Relaxed structures: MgS0.875Se0.125/Zn0.3125Cd0.6875S0.9375Se0.0625 on GaAs(001)

Each layer is strained to the substrate's lattice, and an alloy is one quasirandom cell.

A superlattice of the two layers (Cd15Mg24S43Se5Zn9), relaxed in r2SCAN:
96
Lattice="7.9917 0 0 0 7.9917 0 0 0 34.633" pbc="T T T"
Mg 0.103 4.012 0.625
Mg 3.916 3.959 0.712
Mg 0.041 7.969 0.703
Mg 3.979 0.045 0.817
Se 6.026 4.014 2.118
S 6.031 7.984 2.146
S 1.979 0 2.208
S 1.985 3.993 2.189
Mg 1.993 2 3.607
Mg 6.009 1.951 3.609
Mg 1.999 5.99 3.61
Mg 6.004 6.05 3.637
S 0.004 1.992 5.024
S 4.002 1.991 5.018
S 0.011 6.001 5.044
S 3.996 6.001 5.037
Mg 0.005 0.012 6.443
Mg 4.003 3.991 6.442
Mg 7.991 3.984 6.43
Mg 3.997 0.005 6.455
S 1.99 3.98 7.849
S 1.992 0.014 7.855
S 6.006 0.014 7.861
S 6.007 3.98 7.855
Mg 1.935 5.995 9.236
Mg 6.06 5.99 9.246
Mg 1.991 1.994 9.291
Mg 6.002 2.001 9.302
S 0.006 1.99 10.727
S 3.99 1.996 10.703
S 0.006 6.001 10.733
Se 3.993 5.991 10.712
Mg 0.049 3.991 12.138
Mg 7.982 0.005 12.177
Mg 4 0.062 12.188
Mg 3.944 3.93 12.184
S 2.005 0.013 13.578
S 5.98 0.02 13.611
S 1.988 3.981 13.634
Se 6.002 3.972 13.669
Mg 2.011 1.971 15.035
Mg 2.021 6.018 15.003
Mg 5.961 6.075 15.094
Mg 5.961 1.91 15.156
S 0.035 1.866 16.437
S 0.024 6.117 16.391
S 3.96 6.007 16.506
S 3.938 1.986 16.553
Cd 0.037 4.006 17.782
Zn 3.957 4.019 17.809
Zn 0.037 7.971 17.809
Zn 3.949 7.97 17.835
S 5.999 0.011 19.025
S 5.885 3.976 19.109
S 1.979 7.91 19.178
S 2.098 4.088 19.254
Cd 5.971 1.967 20.636
Zn 1.963 6.017 20.58
Cd 6.042 6.014 20.58
Cd 2.009 1.983 20.698
S 0.115 5.991 22.042
Se 3.901 6.012 22.076
S 4.021 2.009 22.234
S 7.956 2.001 22.205
Cd 7.972 4.05 23.701
Cd 7.967 7.938 23.689
Cd 4.018 0.011 23.76
Cd 4.022 4.014 23.774
S 1.982 0.001 25.222
S 1.98 3.994 25.255
S 5.999 7.879 25.324
S 6.012 4.122 25.356
Cd 2.018 1.98 26.77
Cd 5.966 1.99 26.769
Cd 2.021 6.01 26.776
Zn 5.968 6.02 26.758
S 7.872 6.105 28.129
S 4.107 5.988 28.228
S 0.005 1.884 28.27
S 3.98 2 28.369
Zn 3.997 4.036 29.591
Cd 7.99 4.037 29.58
Zn 4.002 7.946 29.577
Zn 7.969 7.95 29.569
S 5.993 7.989 30.842
S 1.985 7.856 30.857
S 5.88 3.982 30.953
S 2.106 4.111 30.99
Cd 2.022 1.942 32.338
Zn 1.97 6.025 32.345
Cd 5.973 1.956 32.449
Cd 6.029 6.018 32.425
S 0.144 6.013 33.834
S 0.036 1.972 33.929
Se 3.866 6.038 33.889
S 3.962 1.965 33.979
